Relaxed structures from a DFT study of NH2NH adsorbed on Rh(211)

They can include metastable forms and reference structures, such as a clean host or a free molecule. Learned potentials proposed many of the starting structures, and made any amorphous part.

A slab (H3N2Rh72), relaxed in rev-vdW-DF2 with the first 36 atoms held:
77
Lattice="10.4379 0 0 -2.0876 10.227 0 0 0 25" pbc="T T F"
Rh 9.394 0.852 6
Rh 7.307 2.557 6
Rh 5.219 4.261 6
Rh 3.131 5.966 6
Rh 1.044 7.67 6
Rh -1.044 9.375 6
Rh 3.479 0 6.778
Rh 1.392 1.704 6.778
Rh -0.696 3.409 6.778
Rh 7.654 5.114 6.778
Rh 5.567 6.818 6.778
Rh 3.479 8.523 6.778
Rh 5.915 0.852 7.556
Rh 3.827 2.557 7.556
Rh 1.74 4.261 7.556
Rh -0.348 5.966 7.556
Rh 8.002 7.67 7.556
Rh 5.915 9.375 7.556
Rh 0 0 8.334
Rh 8.35 1.704 8.334
Rh 6.263 3.409 8.334
Rh 4.175 5.114 8.334
Rh 2.088 6.818 8.334
Rh 0 8.523 8.334
Rh 2.436 0.852 9.112
Rh 0.348 2.557 9.112
Rh 8.698 4.261 9.112
Rh 6.611 5.966 9.112
Rh 4.523 7.67 9.112
Rh 2.436 9.375 9.112
Rh 6.959 0 9.89
Rh 4.871 1.704 9.89
Rh 2.783 3.409 9.89
Rh 0.696 5.114 9.89
Rh -1.392 6.818 9.89
Rh 6.959 8.523 9.89
Rh 9.377 0.842 10.635
Rh -1.051 9.354 10.648
Rh 7.29 2.543 10.655
Rh 5.205 4.247 10.656
Rh 3.121 5.956 10.653
Rh 1.018 7.663 10.691
Rh 1.375 1.68 11.389
Rh 9.721 3.384 11.394
Rh 7.634 5.089 11.4
Rh 5.552 6.797 11.399
Rh 3.462 8.496 11.402
Rh 1.365 10.188 11.42
Rh 5.913 0.849 12.179
Rh 3.833 2.56 12.171
Rh 1.744 4.264 12.172
Rh -0.35 5.948 12.174
Rh 8.001 7.671 12.167
Rh 5.923 9.367 12.186
Rh 10.431 0.025 12.949
Rh 8.348 1.682 13.026
Rh 6.26 3.412 13.03
Rh 4.164 5.127 13.042
Rh 2.081 6.822 13.038
Rh -0.007 8.571 13.233
Rh 2.443 0.903 13.696
Rh 0.339 2.549 13.694
Rh 8.691 4.213 13.692
Rh 6.58 5.942 13.693
Rh 4.555 7.672 13.706
Rh 2.469 9.37 13.711
Rh 4.853 1.675 14.418
Rh 2.754 3.383 14.416
Rh 0.664 5.045 14.41
Rh 8.968 6.659 14.428
Rh 4.847 10.193 14.422
Rh 6.989 8.538 14.474
N -0.634 8.329 15.205
H -1.532 10.143 15.56
N -1.744 9.136 15.7
H 0.118 8.281 15.904
H 8.543 8.938 16.698

A slab (H3N2Rh72), relaxed in rev-vdW-DF2 with the first 36 atoms held:
77
Lattice="10.4379 0 0 -2.0876 10.227 0 0 0 25" pbc="T T F"
Rh 9.394 0.852 6
Rh 7.307 2.557 6
Rh 5.219 4.261 6
Rh 3.131 5.966 6
Rh 1.044 7.67 6
Rh -1.044 9.375 6
Rh 3.479 0 6.778
Rh 1.392 1.704 6.778
Rh -0.696 3.409 6.778
Rh 7.654 5.114 6.778
Rh 5.567 6.818 6.778
Rh 3.479 8.523 6.778
Rh 5.915 0.852 7.556
Rh 3.827 2.557 7.556
Rh 1.74 4.261 7.556
Rh -0.348 5.966 7.556
Rh 8.002 7.67 7.556
Rh 5.915 9.375 7.556
Rh 0 0 8.334
Rh 8.35 1.704 8.334
Rh 6.263 3.409 8.334
Rh 4.175 5.114 8.334
Rh 2.088 6.818 8.334
Rh 0 8.523 8.334
Rh 2.436 0.852 9.112
Rh 0.348 2.557 9.112
Rh 8.698 4.261 9.112
Rh 6.611 5.966 9.112
Rh 4.523 7.67 9.112
Rh 2.436 9.375 9.112
Rh 6.959 0 9.89
Rh 4.871 1.704 9.89
Rh 2.783 3.409 9.89
Rh 0.696 5.114 9.89
Rh -1.392 6.818 9.89
Rh 6.959 8.523 9.89
Rh 5.215 4.256 10.649
Rh 9.384 0.838 10.658
Rh 7.297 2.542 10.66
Rh 3.119 5.953 10.66
Rh 1.031 7.657 10.658
Rh -1.054 9.362 10.659
Rh 1.382 1.671 11.421
Rh 9.731 3.383 11.392
Rh 7.641 5.091 11.398
Rh 5.548 6.8 11.398
Rh 3.456 8.506 11.392
Rh 1.361 10.211 11.422
Rh 5.897 0.866 12.201
Rh 3.837 2.568 12.159
Rh 1.757 4.246 12.201
Rh -0.34 5.957 12.181
Rh 8.001 7.669 12.178
Rh 5.904 9.381 12.181
Rh 8.341 1.707 13.04
Rh 6.263 3.417 13.032
Rh 4.183 5.116 13.033
Rh 2.092 6.809 13.04
Rh -0.001 8.507 13.042
Rh 8.336 10.223 13.041
Rh 2.401 0.81 13.749
Rh 0.316 2.559 13.687
Rh 8.692 4.258 13.696
Rh 6.608 5.962 13.7
Rh 4.521 7.664 13.696
Rh 2.444 9.344 13.687
Rh 0.661 5.071 14.419
Rh 9.014 6.776 14.416
Rh 6.924 8.483 14.416
Rh 4.837 10.184 14.419
Rh 4.848 1.673 14.457
Rh 2.758 3.381 14.457
N 2.506 0.94 15.888
N 3.426 2.065 15.916
H 2.916 0.1 16.316
H 1.601 1.175 16.316
H 3.654 2.347 16.879

A slab (H3N2Rh72), relaxed in rev-vdW-DF2 with the first 36 atoms held:
77
Lattice="10.4379 0 0 -2.0876 10.227 0 0 0 25" pbc="T T F"
Rh 9.394 0.852 6
Rh 7.307 2.557 6
Rh 5.219 4.261 6
Rh 3.131 5.966 6
Rh 1.044 7.67 6
Rh -1.044 9.375 6
Rh 3.479 0 6.778
Rh 1.392 1.704 6.778
Rh -0.696 3.409 6.778
Rh 7.654 5.114 6.778
Rh 5.567 6.818 6.778
Rh 3.479 8.523 6.778
Rh 5.915 0.852 7.556
Rh 3.827 2.557 7.556
Rh 1.74 4.261 7.556
Rh -0.348 5.966 7.556
Rh 8.002 7.67 7.556
Rh 5.915 9.375 7.556
Rh 0 0 8.334
Rh 8.35 1.704 8.334
Rh 6.263 3.409 8.334
Rh 4.175 5.114 8.334
Rh 2.088 6.818 8.334
Rh 0 8.523 8.334
Rh 2.436 0.852 9.112
Rh 0.348 2.557 9.112
Rh 8.698 4.261 9.112
Rh 6.611 5.966 9.112
Rh 4.523 7.67 9.112
Rh 2.436 9.375 9.112
Rh 6.959 0 9.89
Rh 4.871 1.704 9.89
Rh 2.783 3.409 9.89
Rh 0.696 5.114 9.89
Rh -1.392 6.818 9.89
Rh 6.959 8.523 9.89
Rh 9.38 0.841 10.655
Rh 7.294 2.542 10.657
Rh 5.208 4.247 10.657
Rh 3.119 5.95 10.657
Rh 1.035 7.653 10.656
Rh -1.053 9.363 10.654
Rh 1.371 1.684 11.399
Rh 9.72 3.391 11.399
Rh 7.636 5.09 11.398
Rh 5.548 6.795 11.398
Rh 3.465 8.497 11.399
Rh 1.376 10.202 11.399
Rh 5.921 0.844 12.182
Rh 3.827 2.556 12.178
Rh 1.729 4.267 12.182
Rh -0.361 5.978 12.202
Rh 8.002 7.673 12.17
Rh 5.925 9.37 12.19
Rh -0.001 0.002 13.028
Rh 8.351 1.701 13.042
Rh 6.261 3.403 13.044
Rh 4.172 5.11 13.044
Rh 2.087 6.818 13.041
Rh 0.003 8.523 13.029
Rh 2.434 0.849 13.697
Rh 0.341 2.549 13.698
Rh 8.688 4.249 13.696
Rh 6.584 5.932 13.688
Rh 4.518 7.657 13.698
Rh 2.431 9.366 13.698
Rh 4.84 1.656 14.416
Rh 2.745 3.367 14.415
Rh 0.656 5.073 14.42
Rh 4.845 10.176 14.418
Rh 9.015 6.79 14.466
Rh 6.939 8.476 14.475
N 8.19 7.898 15.989
H -0.952 9.407 15.955
H 7.715 7.331 16.701
N -1.453 8.853 16.662
H 8.395 9.478 17.224

A slab (H3N2Rh72), relaxed in rev-vdW-DF2 with the first 36 atoms held:
77
Lattice="10.4379 0 0 -2.0876 10.227 0 0 0 25" pbc="T T F"
Rh 9.394 0.852 6
Rh 7.307 2.557 6
Rh 5.219 4.261 6
Rh 3.131 5.966 6
Rh 1.044 7.67 6
Rh -1.044 9.375 6
Rh 3.479 0 6.778
Rh 1.392 1.704 6.778
Rh -0.696 3.409 6.778
Rh 7.654 5.114 6.778
Rh 5.567 6.818 6.778
Rh 3.479 8.523 6.778
Rh 5.915 0.852 7.556
Rh 3.827 2.557 7.556
Rh 1.74 4.261 7.556
Rh -0.348 5.966 7.556
Rh 8.002 7.67 7.556
Rh 5.915 9.375 7.556
Rh 0 0 8.334
Rh 8.35 1.704 8.334
Rh 6.263 3.409 8.334
Rh 4.175 5.114 8.334
Rh 2.088 6.818 8.334
Rh 0 8.523 8.334
Rh 2.436 0.852 9.112
Rh 0.348 2.557 9.112
Rh 8.698 4.261 9.112
Rh 6.611 5.966 9.112
Rh 4.523 7.67 9.112
Rh 2.436 9.375 9.112
Rh 6.959 0 9.89
Rh 4.871 1.704 9.89
Rh 2.783 3.409 9.89
Rh 0.696 5.114 9.89
Rh -1.392 6.818 9.89
Rh 6.959 8.523 9.89
Rh 9.382 0.84 10.663
Rh 7.294 2.55 10.661
Rh 5.21 4.25 10.66
Rh 3.12 5.953 10.658
Rh 1.031 7.655 10.659
Rh -1.053 9.367 10.659
Rh 1.375 1.687 11.392
Rh 9.721 3.392 11.39
Rh 7.619 5.101 11.434
Rh 5.553 6.788 11.412
Rh 3.464 8.5 11.388
Rh 1.373 10.207 11.394
Rh 5.914 0.852 12.177
Rh 3.825 2.558 12.178
Rh 1.734 4.261 12.177
Rh -0.364 5.974 12.194
Rh 8.005 7.678 12.165
Rh 5.919 9.369 12.183
Rh 8.349 1.699 13.042
Rh 4.165 5.111 13.042
Rh 2.076 6.82 13.039
Rh -0.004 8.527 13.031
Rh 6.259 3.415 13.052
Rh 8.337 10.214 13.054
Rh 2.423 0.843 13.696
Rh 0.342 2.536 13.694
Rh 8.711 4.225 13.689
Rh 4.472 7.681 13.673
Rh 2.422 9.373 13.694
Rh 6.611 5.951 13.787
Rh 4.831 1.662 14.415
Rh 2.746 3.36 14.416
Rh 0.682 5.053 14.414
Rh 6.902 8.476 14.449
Rh 4.823 10.199 14.413
Rh -1.349 6.76 14.453
N 6.686 6.815 15.688
N 7.978 6.521 16.273
H 5.918 6.688 16.359
H 8.023 5.554 16.619
H 8.204 7.185 17.023

A slab (H3N2Rh72), relaxed in rev-vdW-DF2 with the first 36 atoms held:
77
Lattice="10.4379 0 0 -2.0876 10.227 0 0 0 25" pbc="T T F"
Rh 9.394 0.852 6
Rh 7.307 2.557 6
Rh 5.219 4.261 6
Rh 3.131 5.966 6
Rh 1.044 7.67 6
Rh -1.044 9.375 6
Rh 3.479 0 6.778
Rh 1.392 1.704 6.778
Rh -0.696 3.409 6.778
Rh 7.654 5.114 6.778
Rh 5.567 6.818 6.778
Rh 3.479 8.523 6.778
Rh 5.915 0.852 7.556
Rh 3.827 2.557 7.556
Rh 1.74 4.261 7.556
Rh -0.348 5.966 7.556
Rh 8.002 7.67 7.556
Rh 5.915 9.375 7.556
Rh 0 0 8.334
Rh 8.35 1.704 8.334
Rh 6.263 3.409 8.334
Rh 4.175 5.114 8.334
Rh 2.088 6.818 8.334
Rh 0 8.523 8.334
Rh 2.436 0.852 9.112
Rh 0.348 2.557 9.112
Rh 8.698 4.261 9.112
Rh 6.611 5.966 9.112
Rh 4.523 7.67 9.112
Rh 2.436 9.375 9.112
Rh 6.959 0 9.89
Rh 4.871 1.704 9.89
Rh 2.783 3.409 9.89
Rh 0.696 5.114 9.89
Rh -1.392 6.818 9.89
Rh 6.959 8.523 9.89
Rh 9.383 0.841 10.652
Rh 7.29 2.543 10.655
Rh 5.207 4.246 10.658
Rh 3.12 5.951 10.658
Rh 1.033 7.655 10.656
Rh -1.053 9.357 10.656
Rh 1.374 1.678 11.399
Rh 9.721 3.387 11.397
Rh 7.631 5.093 11.4
Rh 5.548 6.795 11.399
Rh 3.461 8.5 11.396
Rh 1.377 10.201 11.399
Rh 5.927 0.837 12.199
Rh 3.83 2.552 12.18
Rh 1.738 4.258 12.175
Rh -0.354 5.966 12.179
Rh 7.994 7.677 12.193
Rh 5.921 9.371 12.171
Rh 8.35 1.705 13.026
Rh 6.262 3.405 13.039
Rh 4.175 5.112 13.047
Rh 2.085 6.816 13.046
Rh 0 8.521 13.04
Rh 8.348 10.221 13.024
Rh 2.426 0.843 13.695
Rh 0.341 2.546 13.695
Rh 8.69 4.249 13.697
Rh 6.61 5.962 13.703
Rh 4.498 7.649 13.689
Rh 2.426 9.365 13.698
Rh 4.825 1.663 14.415
Rh 2.744 3.364 14.416
Rh 0.662 5.065 14.414
Rh 9.029 6.765 14.415
Rh 6.917 8.502 14.474
Rh 4.846 10.216 14.456
H 7.88 10.118 16.136
N 7.042 9.518 16.178
N 7.996 0.164 16.275
H 8.257 1.148 16.425
H 5.3 10.067 17.034
